Relaxed structures from a DFT study of these cases:
- Al on In's site with added H near the interface of amorphous Al2O3 on amorphous In3GaZn2O8
- Al on In's site near the interface of amorphous Al2O3 on amorphous In3GaZn2O8

They can include metastable forms and reference structures, such as a clean host or a free molecule. Learned potentials proposed many of the starting structures, and made any amorphous part.

A periodic cell (Al53Ga10In29O158Zn20), relaxed in r2SCAN:
270
Lattice="11 0 0 0 11 0 0 0 26.1985" pbc="T T T"
O 7.54 9.48 0.248
O 0.334 10.075 0.213
In 8.246 3.523 0.395
O 5.549 7.166 0.633
In 2.554 3.759 0.651
Zn 6.934 0.238 0.833
Zn 3.587 0.351 0.779
O 9.214 5.191 1.028
Ga 5.731 5.274 1.062
In 3.471 7.467 1.114
In 9.393 9.118 1.093
O 5.967 3.195 1.157
O 1.316 7.737 1.166
O 3.852 5.229 1.427
In 0.082 6.036 1.423
Zn 0.048 2.431 1.63
O 9.178 2.252 1.721
O 3.264 9.69 1.75
O 3.28 2.047 1.918
Zn 1.329 9.726 1.97
O 1.031 3.993 2.279
O 5.844 0.119 2.446
O 9.432 7.503 2.42
O 0.857 0.806 2.58
O 8.838 10.535 2.58
Zn 8.445 5.741 2.733
In 5.323 2.13 2.805
O 6.513 5.642 2.778
O 3.93 7.28 3.178
Zn 4.122 5.204 3.434
Ga 10.31 0.114 3.518
Ga 2.332 1.565 3.488
Zn 8.86 2.748 3.542
O 0.557 6.524 3.623
O 0.224 9.455 3.637
In 4.274 9.482 3.585
O 7.153 1.989 3.953
O 9.426 4.522 4.039
Ga 10.181 7.745 4.132
O 4.707 3.539 4.207
In 7.254 10.723 4.175
O 3.555 0.407 4.29
In 0.635 4.452 4.33
Zn 2.299 7.139 4.292
O 6.136 8.946 4.25
O 10.029 1.522 4.619
In 6.398 6.902 4.601
O 2.645 5.306 4.833
O 1.762 2.6 4.904
O 8.527 7.148 5.026
O 2.914 8.745 5.217
Zn 1.149 9.517 5.387
In 6.305 2.918 5.636
O 8.832 10.194 5.594
O 6.837 5.029 5.733
O 10.832 8.114 5.911
O 6.333 0.534 6.006
Zn 4.303 0.554 6.069
In 8.951 5.017 6.089
In 3.117 3.935 6.231
O 0.107 4.874 6.327
O 5.093 6.916 6.262
In 9.154 1.077 6.498
Zn 1.168 1.614 6.543
O 4.511 2.436 6.642
O 8.114 2.983 6.777
In 8.864 8.433 6.857
O 1.144 10.681 6.876
Zn 0.379 6.595 7.099
In 3.848 8.273 7.11
Zn 5.825 5.513 7.371
O 10.606 2.038 7.527
O 4.287 10.319 7.607
O 9.351 6.454 7.682
O 2.113 2.862 7.759
O 1.761 7.785 7.906
O 7.126 8.748 7.963
In 6.421 10.78 8.014
O 4.128 4.771 8.143
Ga 0.898 9.486 8.227
O 8.345 0.575 8.401
In 3.996 2.602 8.732
O 10.139 9.173 8.797
O 5.933 1.735 8.946
In 7.751 2.813 8.877
O 6.778 4.892 8.988
In 0.371 3.092 9.105
O 4.344 8.017 9.189
Zn 8.608 5.626 9.273
O 9.424 3.886 9.712
O 1.786 9.698 9.843
In 3.936 10.118 9.846
Zn 2.268 7.593 9.899
In 6.484 8.142 9.867
O 3.265 1.091 9.981
In 4.704 5.302 10.138
In 9.264 0.109 10.188
O 6.052 10.187 10.212
Ga 10.093 8.065 10.342
O 10.842 1.402 10.379
O 1.842 3.858 10.382
O 8.419 7.23 10.424
Zn 1.491 0.502 10.63
O 0.489 6.939 10.62
O 4.605 3.306 10.752
Zn 5.93 1.668 10.941
O 7.939 1.699 10.892
O 3.225 6.537 11.252
O 5.814 6.639 11.283
O 9.838 9.537 11.519
Ga 2.959 2.832 11.576
In 9.24 2.974 11.853
In 1.419 5.407 11.883
O 3.72 9.32 11.91
Zn 7.739 6.424 12.154
O 2.1 1.35 12.29
Al 4.463 7.597 12.302
O 10.867 4.002 12.417
O 7.943 4.566 12.581
O 5.29 1.19 12.681
O 5.993 8.489 12.814
Zn 5.516 10.319 12.775
O 2.874 4.152 12.852
O 10.025 1.392 13.288
Ga 9.908 8.978 13.296
O 8.636 7.623 13.458
Ga 0.847 1.416 13.595
In 2.468 9.358 13.571
O 0.611 8.334 13.706
O 3.611 7.451 13.873
O 0.876 5.657 14.028
Ga 5.886 2.03 14.188
O 5.687 3.88 14.206
Al 10.963 4.19 14.151
Zn 3.932 4.652 14.249
Al 7.524 4.207 14.259
O 7.7 2.404 14.43
O 1.37 10.897 14.497
In 7.079 8.493 14.586
O 0.932 2.849 14.742
O 6.398 10.48 14.654
O 9.441 9.931 14.824
O 9.438 4.469 15.018
Al 0.708 7.076 14.958
In 9.143 1.077 15.2
O 7.275 5.687 15.35
O 3.074 9.323 15.629
Al 3.681 7.597 15.758
O 5.25 1.567 15.915
O 4.068 5.742 15.886
O 10.177 7.242 15.858
Al 8.963 5.936 15.951
O 5.62 7.664 15.958
O 1.955 6.875 16.15
Al 1.844 10.485 16.206
Al 6.159 0.063 16.279
O 2.985 3.507 16.32
Al 9.751 8.96 16.307
Al 5.778 5.841 16.407
Al 1.243 2.631 16.51
O 8.065 8.482 16.619
O 10.389 2.044 16.698
Al 2.38 5.179 16.667
O 7.837 0.395 16.79
O 2.053 1.101 16.84
Al 4.529 2.863 16.938
O 0.306 9.69 16.901
O 0.625 4.319 17.021
O 5.735 4.17 17.225
Al 9.783 3.572 17.386
O 5.496 9.847 17.378
O 8.884 5.15 17.533
Al 6.533 8.275 17.493
O 8.041 2.877 17.834
O 3.867 7.738 17.858
O 6.624 6.405 17.97
Al 7.261 4.443 18.122
O 2.603 10.234 18.177
Al 7.917 1.222 18.345
Al 4.097 9.388 18.34
O 4.207 2.011 18.433
O 2.532 5.313 18.425
Al 0.84 9.617 18.64
Al 2.541 1.113 18.678
O 1.43 2.57 18.757
Al 2.712 6.966 18.937
Al 1.096 4.377 19.059
O 1.323 8.001 19.147
O 6.469 0.61 19.171
O 10.203 3.496 19.183
O 6.813 8.559 19.248
O 10.147 9.102 19.25
O 9.33 0.881 19.362
O 0.029 5.761 19.445
O 0.802 0.207 19.528
Al 10.889 1.849 19.509
Al 7.202 6.825 19.693
O 7.489 4.753 19.876
Al 10.658 7.449 19.899
Al 5.063 1.561 19.956
Al 9.425 5.048 19.954
O 8.914 6.824 20.032
O 4.52 9.378 20.14
Al 6.366 10.014 20.291
Al 9.463 10.35 20.256
O 3.336 0.893 20.386
O 3.414 6.795 20.546
O 1.827 4.314 20.883
O 5.916 6.416 20.872
O 5.887 2.859 20.96
O 7.958 10.225 21.076
O 0.438 1.906 21.25
Al 6.113 4.661 21.319
Al 4.804 7.787 21.299
Al 0.948 0.194 21.437
O 5.549 0.391 21.388
O 2.07 9.832 21.546
Al 3.781 10.507 21.478
O 9.812 4.649 21.639
Al 2.919 5.507 21.633
O 0.135 7.447 21.617
O 10.408 10.406 21.723
O 6.144 8.81 21.976
Al 1.353 3.104 22.077
O 4.339 4.593 22.209
Al 6.473 1.708 22.297
Al 1.681 8.162 22.392
Al 0.085 5.771 22.527
O 3.601 8.269 22.591
O 8.139 2.289 22.689
Al 7.535 9.586 22.664
O 7.157 4.86 22.832
O 1.862 6.306 22.8
O 2.742 2.417 22.999
Al 8.786 4.078 22.969
O 0.618 4.047 23.328
O 3.959 10.92 23.297
O 0.988 0.42 23.43
Al 10.438 10.013 23.426
Al 4.112 3.415 23.517
O 8.96 8.913 23.476
O 7.009 0.091 23.582
O 5.559 2.4 23.69
O 9.811 5.907 23.783
Al 2.622 0.862 23.877
O 0.72 8.808 23.865
O 4.97 6.428 24.102
Al 6.522 5.762 24.243
Al 4.107 7.898 24.222
Al 8.488 1.475 24.259
Al 9.219 7.393 24.429
Al 5.384 10.798 24.36
O 9.805 0.324 24.568
O 9.31 3.368 24.599
O 7.52 7.12 24.846
O 5.348 9.094 24.825
Al 0.042 3.855 24.961
O 3.977 3.395 25.301
Al 0.502 0.613 25.366
O 2.782 8.045 25.358
O 2.322 0.625 25.556
Al 5.655 2.587 25.601
O 6.567 4.607 25.585
Al 0.986 8.412 25.633
O 7.431 1.784 25.664
O 5.158 0.764 25.838
O 10.228 7.778 25.817
Al 6.515 8.213 25.836
O 0.425 2.336 25.865
O 0.988 4.957 25.97

A periodic cell (Al53Ga10In29O158Zn20, charge +1, net moment 1 μB), relaxed in r2SCAN:
270
Lattice="11 0 0 0 11 0 0 0 26.1985" pbc="T T T"
O 7.523 9.475 0.244
O 0.317 10.068 0.208
In 8.234 3.517 0.385
O 5.535 7.153 0.633
In 2.543 3.745 0.66
Zn 6.929 0.242 0.816
Zn 3.578 0.354 0.776
O 9.215 5.177 1.013
Ga 5.714 5.26 1.058
In 3.46 7.459 1.108
In 9.389 9.128 1.058
O 5.951 3.191 1.164
O 1.311 7.74 1.163
O 3.838 5.218 1.442
In 0.075 6.039 1.397
Zn 0.038 2.403 1.632
O 9.166 2.242 1.705
O 3.26 9.687 1.738
O 3.274 2.04 1.935
Zn 1.325 9.73 1.96
O 1.03 3.953 2.288
O 5.843 0.134 2.435
O 9.438 7.502 2.374
O 8.836 10.545 2.546
O 0.857 0.782 2.59
Zn 8.451 5.741 2.709
In 5.304 2.138 2.816
O 6.519 5.628 2.764
O 3.931 7.281 3.172
Zn 4.089 5.201 3.444
Ga 10.292 0.093 3.522
Ga 2.32 1.55 3.5
Zn 8.845 2.763 3.509
O 0.561 6.504 3.593
O 0.221 9.442 3.626
In 4.266 9.483 3.562
O 7.143 2.008 3.955
O 9.425 4.523 4.027
Ga 10.202 7.739 4.069
In 7.251 10.734 4.119
O 4.689 3.545 4.247
O 6.133 8.968 4.234
O 3.588 0.418 4.283
In 0.63 4.436 4.323
Zn 2.296 7.129 4.279
In 6.386 6.916 4.521
O 10.063 1.562 4.576
O 2.616 5.289 4.844
O 1.761 2.572 4.941
O 8.53 7.138 4.954
O 2.858 8.776 5.176
Zn 1.105 9.544 5.401
O 8.912 10.214 5.463
In 6.309 2.927 5.647
O 6.843 5.045 5.734
O 10.835 8.091 5.873
O 6.399 0.536 6.006
Zn 4.351 0.515 6.051
In 8.954 5.032 6.061
O 4.966 6.901 6.075
In 3.14 3.876 6.199
O 0.102 4.863 6.326
In 9.188 1.071 6.41
Zn 1.133 1.632 6.595
O 4.532 2.376 6.656
In 8.888 8.426 6.718
O 8.118 2.985 6.768
O 1.081 10.695 6.914
In 3.808 8.263 7.027
Zn 0.372 6.589 7.08
Zn 5.762 5.616 7.253
O 10.533 2.125 7.554
O 4.326 10.269 7.583
O 9.35 6.468 7.658
O 7.129 8.748 7.702
O 2.149 2.812 7.811
O 1.734 7.797 7.891
In 6.476 10.761 7.981
O 4.176 4.724 8.075
O 8.463 0.454 8.35
Ga 0.948 9.504 8.287
In 4.087 2.598 8.732
In 8.078 2.54 8.827
O 6.098 1.811 8.945
O 10.212 9.199 8.897
O 6.604 5.781 8.995
In 0.428 3.121 9.127
O 4.297 7.868 9.095
Zn 8.615 5.64 9.254
In 6.591 7.943 9.536
O 9.39 3.912 9.726
In 4.08 9.993 9.814
Zn 2.275 7.555 9.853
O 1.937 9.684 9.883
O 3.544 1.019 10.022
In 4.671 5.483 10.034
O 6.164 10.004 10.056
In 9.445 0.038 10.162
O 0.019 1.347 10.284
O 1.869 3.921 10.409
Ga 10.14 8.054 10.415
O 8.495 7.223 10.457
Zn 1.714 0.564 10.59
O 0.543 6.926 10.633
O 4.653 3.449 10.71
O 8.067 1.612 10.877
Zn 5.997 1.747 10.904
O 3.218 6.543 11.293
O 5.784 6.96 11.269
Ga 3.044 2.963 11.602
O 9.974 9.558 11.562
In 9.176 2.983 11.942
In 1.383 5.424 11.922
O 4.034 9.281 12.119
Zn 7.641 6.494 12.164
O 2.204 1.444 12.279
O 10.856 3.973 12.436
Al 4.374 7.433 12.434
O 7.928 4.63 12.583
O 5.387 1.327 12.667
O 2.897 4.234 12.899
Zn 5.289 10.471 12.941
O 10.063 1.375 13.271
Ga 9.906 9.078 13.339
O 5.86 7.095 13.412
O 8.57 7.796 13.361
Ga 0.896 1.455 13.55
In 2.445 9.336 13.623
O 0.576 8.366 13.758
O 3.382 7.436 13.943
O 0.826 5.683 14.033
Ga 5.909 2.182 14.188
Al 10.957 4.195 14.172
O 5.718 3.997 14.278
Al 7.562 4.307 14.283
Zn 3.95 4.76 14.285
O 7.743 2.467 14.362
O 1.417 10.935 14.474
O 6.239 10.234 14.582
O 0.927 2.853 14.745
In 7.085 8.306 14.682
O 9.436 9.985 14.881
O 9.425 4.496 15.021
Al 0.689 7.09 14.988
In 9.169 1.12 15.194
O 7.319 5.747 15.433
O 3.066 9.338 15.675
O 5.234 1.542 15.83
O 10.137 7.266 15.868
Al 3.612 7.598 15.87
O 4.034 5.757 15.951
Al 8.999 5.916 16.044
O 5.57 7.651 16.039
Al 6.095 -0.001 16.196
O 1.895 6.861 16.215
Al 1.833 10.5 16.224
O 2.977 3.503 16.333
Al 5.762 5.83 16.449
Al 9.733 8.988 16.351
Al 1.24 2.632 16.518
O 7.753 0.417 16.694
O 10.383 2.038 16.699
Al 2.346 5.162 16.71
O 8.037 8.514 16.662
O 2.051 1.109 16.842
Al 4.519 2.835 16.924
O 0.303 9.7 16.908
O 0.604 4.31 17.02
O 5.734 4.141 17.222
Al 9.779 3.538 17.44
O 5.469 9.847 17.38
Al 6.508 8.273 17.542
O 8.893 5.12 17.599
O 8.032 2.852 17.831
O 3.816 7.747 17.88
O 6.612 6.384 18.005
Al 7.247 4.414 18.152
O 2.581 10.241 18.191
Al 7.88 1.181 18.302
O 4.215 1.974 18.41
Al 4.074 9.398 18.364
O 2.514 5.297 18.46
Al 2.535 1.11 18.689
Al 0.826 9.612 18.656
O 1.415 2.56 18.764
Al 2.68 6.954 18.969
Al 1.09 4.359 19.115
O 6.461 0.582 19.171
O 10.195 3.47 19.215
O 1.301 7.997 19.167
O 10.12 9.086 19.233
O 9.31 0.845 19.311
O 6.79 8.545 19.277
O 0.78 0.195 19.544
Al 10.872 1.822 19.524
O 0.015 5.748 19.454
Al 7.186 6.808 19.725
O 7.477 4.732 19.898
Al 10.639 7.438 19.912
Al 5.06 1.544 19.954
Al 9.409 5.037 19.968
O 8.898 6.813 20.046
O 4.502 9.372 20.149
Al 6.35 10.005 20.317
Al 9.444 10.336 20.251
O 3.332 0.892 20.383
O 3.399 6.783 20.564
O 1.813 4.3 20.904
O 5.898 6.401 20.892
O 5.871 2.847 20.957
O 7.947 10.218 21.084
O 0.418 1.894 21.26
Al 6.093 4.644 21.338
Al 4.79 7.776 21.317
O 5.537 0.382 21.391
Al 0.927 0.183 21.458
O 2.057 9.829 21.547
Al 3.765 10.504 21.484
O 9.806 4.639 21.646
O 0.119 7.438 21.627
Al 2.907 5.497 21.656
O 10.388 10.389 21.721
O 6.131 8.805 21.98
Al 1.333 3.088 22.096
O 4.325 4.578 22.219
Al 6.461 1.7 22.302
Al 1.669 8.157 22.398
Al 0.072 5.76 22.54
O 3.585 8.267 22.597
O 8.127 2.283 22.688
Al 7.523 9.579 22.674
O 7.145 4.849 22.839
O 1.847 6.3 22.812
O 2.727 2.404 23.006
Al 8.776 4.075 22.977
O 0.607 4.04 23.341
O 3.948 10.912 23.299
O 0.974 0.415 23.429
Al 10.416 9.997 23.427
Al 4.096 3.4 23.527
O 8.944 8.896 23.481
O 6.996 0.085 23.585
O 5.545 2.392 23.692
O 9.788 5.885 23.788
Al 2.61 0.85 23.882
O 0.711 8.808 23.864
O 4.958 6.424 24.093
Al 6.507 5.753 24.246
Al 4.097 7.894 24.224
Al 8.479 1.471 24.258
Al 9.202 7.374 24.431
Al 5.372 10.791 24.363
O 9.789 0.312 24.566
O 9.301 3.351 24.601
O 5.337 9.087 24.827
O 7.506 7.107 24.854
Al 0.029 3.843 24.971
O 3.963 3.385 25.31
Al 0.486 0.605 25.361
O 2.771 8.036 25.355
O 2.306 0.612 25.559
Al 5.642 2.582 25.603
O 6.548 4.594 25.584
Al 0.981 8.407 25.627
O 7.416 1.78 25.661
O 5.145 0.76 25.838
O 10.229 7.762 25.805
Al 6.501 8.204 25.838
O 0.414 2.324 25.868
O 0.983 4.945 25.976

A periodic cell (Al53Ga10In29O158Zn20, charge +2), relaxed in HSE06:
270
Lattice="11 0 0 0 11 0 0 0 26.1985" pbc="T T T"
O 0.308 10.054 0.221
O 7.515 9.463 0.264
In 8.255 3.521 0.374
O 5.533 7.173 0.622
In 2.579 3.775 0.651
Zn 6.877 0.217 0.798
Zn 3.567 0.361 0.767
O 9.231 5.173 1.04
Ga 5.737 5.293 1.049
In 3.47 7.476 1.101
In 9.365 9.095 1.078
O 5.979 3.212 1.153
O 1.314 7.709 1.152
O 3.864 5.233 1.435
In 0.09 6.02 1.407
Zn 0.063 2.464 1.597
O 9.194 2.276 1.718
O 3.262 9.69 1.752
O 3.298 2.06 1.935
Zn 1.326 9.694 1.948
O 1.044 4.017 2.292
O 9.439 7.513 2.435
O 5.846 0.158 2.46
O 0.871 0.832 2.553
O 8.852 10.51 2.591
Zn 8.455 5.747 2.717
In 5.351 2.161 2.789
O 6.514 5.672 2.781
O 3.92 7.295 3.17
Ga 10.341 0.135 3.442
Zn 4.114 5.195 3.425
Ga 2.338 1.557 3.481
Zn 8.877 2.753 3.531
O 0.564 6.545 3.648
O 0.246 9.48 3.646
In 4.263 9.474 3.573
O 7.165 2.006 3.966
O 9.431 4.529 4.049
Ga 10.198 7.776 4.128
In 7.267 10.728 4.136
O 4.709 3.525 4.231
O 6.136 8.97 4.202
O 3.492 0.354 4.315
In 0.643 4.481 4.326
Zn 2.318 7.133 4.301
O 10.04 1.491 4.603
In 6.416 6.944 4.559
O 1.762 2.593 4.908
O 2.667 5.295 4.858
O 8.524 7.17 5.045
O 2.926 8.732 5.261
Zn 1.171 9.54 5.393
In 6.329 2.926 5.628
O 6.839 5.035 5.734
O 8.755 10.197 5.669
O 10.813 8.169 5.923
Zn 4.341 0.509 6.033
O 6.344 0.522 5.978
In 8.956 5.064 6.055
In 3.14 3.839 6.163
O 0.1 4.899 6.315
O 5.199 7.065 6.282
In 9.192 1.082 6.456
Zn 1.152 1.623 6.552
O 4.548 2.382 6.635
O 8.109 2.988 6.803
In 8.833 8.434 6.858
O 1.172 10.695 6.906
Zn 0.389 6.635 7.045
In 3.853 8.3 7.134
Zn 5.777 5.563 7.289
O 10.587 2.091 7.533
O 9.379 6.494 7.661
O 4.391 10.314 7.659
O 2.164 2.821 7.79
O 1.769 7.812 7.925
In 6.51 10.775 7.93
O 4.157 4.721 8.024
O 7.199 8.808 8.144
Ga 0.927 9.515 8.253
O 8.429 0.541 8.399
In 4.08 2.485 8.684
In 7.976 2.646 8.865
O 6.895 5.127 8.908
O 10.202 9.229 8.906
O 6.055 1.71 8.96
In 0.451 3.107 9.096
Zn 8.842 5.66 9.295
O 4.316 8.024 9.254
O 9.487 3.881 9.716
Zn 2.207 7.693 9.924
O 1.861 9.713 9.874
In 4.024 10.097 9.863
O 3.367 1.043 9.992
In 4.143 5.259 10.022
O 6.206 5.841 9.971
In 6.474 8.062 9.977
In 9.4 0.089 10.17
O 10.953 1.409 10.325
O 1.933 4.033 10.355
Ga 10.112 8.108 10.43
O 8.497 7.201 10.479
Zn 1.593 0.524 10.646
O 6.04 10.089 10.579
O 4.57 3.325 10.671
O 0.509 6.968 10.689
O 8.045 1.68 10.877
Zn 6.004 1.758 10.939
O 3.217 6.609 11.294
Ga 2.994 2.903 11.61
O 9.888 9.585 11.582
In 9.238 2.968 11.924
In 1.339 5.439 11.945
O 5.985 7.489 12.142
O 3.818 9.358 12.104
Zn 7.747 6.414 12.177
O 2.121 1.443 12.294
O 10.89 3.971 12.442
Al 4.256 7.597 12.392
O 7.952 4.569 12.583
Zn 5.563 10.365 12.575
O 5.344 1.288 12.658
O 2.919 4.27 12.825
O 10.055 1.413 13.309
O 8.583 7.752 13.416
Ga 9.916 9.065 13.361
Ga 0.876 1.457 13.619
In 2.468 9.407 13.697
O 0.607 8.377 13.763
O 0.806 5.702 14.021
O 3.569 7.487 13.975
Ga 5.878 2.129 14.162
O 5.696 3.957 14.243
Al 10.955 4.199 14.184
Al 7.548 4.242 14.27
O 7.705 2.426 14.383
Zn 3.882 4.606 14.356
O 6.22 10.187 14.47
O 1.393 10.952 14.54
In 7.066 8.304 14.635
O 0.959 2.888 14.757
O 9.447 9.986 14.881
O 9.409 4.488 14.99
Al 0.682 7.099 14.998
In 9.143 1.116 15.208
O 7.291 5.751 15.336
O 3.036 9.322 15.713
O 5.217 1.501 15.811
O 10.132 7.256 15.865
Al 3.633 7.588 15.87
O 4.042 5.742 15.954
Al 8.97 5.913 15.993
O 5.595 7.627 15.957
Al 6.084 10.95 16.112
O 1.915 6.843 16.181
O 3.005 3.503 16.301
Al 9.724 8.979 16.347
Al 1.821 10.498 16.279
Al 5.767 5.8 16.42
Al 1.234 2.635 16.536
O 8.026 8.498 16.616
O 7.725 0.392 16.665
O 10.377 2.051 16.671
Al 2.359 5.158 16.72
O 2.05 1.119 16.865
Al 4.534 2.8 16.916
O 0.286 9.689 16.928
O 0.622 4.311 17.022
O 5.755 4.112 17.182
O 5.467 9.816 17.32
Al 9.765 3.527 17.443
O 8.861 5.094 17.534
Al 6.505 8.253 17.509
O 8.031 2.82 17.831
O 3.837 7.738 17.861
O 6.602 6.377 17.961
Al 7.249 4.382 18.136
O 2.578 10.235 18.187
Al 7.862 1.147 18.283
Al 4.082 9.397 18.339
O 4.213 1.978 18.415
O 2.516 5.299 18.462
Al 2.531 1.113 18.703
Al 0.822 9.599 18.672
O 1.403 2.562 18.763
Al 2.697 6.955 18.965
Al 1.088 4.361 19.113
O 6.446 0.557 19.159
O 10.18 3.466 19.209
O 1.306 7.981 19.158
O 6.775 8.527 19.246
O 10.128 9.074 19.247
O 9.308 0.827 19.284
O 0.002 5.735 19.448
O 0.78 0.193 19.543
Al 10.863 1.817 19.523
Al 7.178 6.79 19.695
O 7.471 4.731 19.872
Al 10.636 7.425 19.907
Al 5.062 1.531 19.954
Al 9.402 5.032 19.976
O 8.891 6.801 20.018
O 4.499 9.37 20.128
Al 9.446 10.332 20.244
Al 6.345 9.988 20.303
O 3.334 0.884 20.379
O 3.409 6.777 20.558
O 1.815 4.302 20.899
O 5.901 6.392 20.878
O 5.873 2.842 20.955
O 7.944 10.206 21.062
O 0.422 1.893 21.254
Al 6.088 4.641 21.339
Al 4.795 7.771 21.306
O 5.541 0.378 21.386
Al 0.922 0.181 21.457
O 2.05 9.827 21.544
Al 3.764 10.492 21.476
O 9.796 4.639 21.649
O 0.117 7.429 21.618
Al 2.908 5.497 21.654
O 10.38 10.397 21.717
O 6.13 8.808 21.956
Al 1.334 3.09 22.088
O 4.323 4.574 22.225
Al 6.464 1.699 22.296
Al 1.662 8.154 22.391
Al 0.07 5.761 22.534
O 3.585 8.273 22.582
O 8.124 2.29 22.697
Al 7.52 9.582 22.655
O 7.139 4.849 22.838
O 1.846 6.305 22.802
O 2.717 2.405 23.014
Al 8.773 4.081 22.984
O 0.606 4.047 23.327
O 3.941 10.918 23.287
O 0.965 0.406 23.423
Al 10.412 9.998 23.42
Al 4.098 3.387 23.522
O 8.938 8.903 23.47
O 7.001 0.087 23.573
O 5.542 2.374 23.691
O 9.79 5.898 23.78
Al 2.598 0.842 23.872
O 0.697 8.799 23.862
O 4.968 6.453 24.09
Al 6.509 5.767 24.238
Al 4.093 7.913 24.214
Al 8.473 1.463 24.253
Al 5.37 10.813 24.34
Al 9.206 7.386 24.42
O 9.787 0.309 24.562
O 9.307 3.364 24.604
O 7.51 7.121 24.84
O 5.337 9.109 24.812
Al 0.044 3.827 24.956
O 3.982 3.388 25.307
Al 0.48 0.589 25.359
O 2.773 8.049 25.357
O 2.299 0.593 25.547
Al 5.658 2.587 25.597
O 6.569 4.623 25.591
Al 0.97 8.403 25.624
O 7.421 1.789 25.659
O 5.152 0.761 25.836
O 0.413 2.309 25.849
O 10.213 7.768 25.813
Al 6.495 8.212 25.812
O 0.992 4.913 25.98
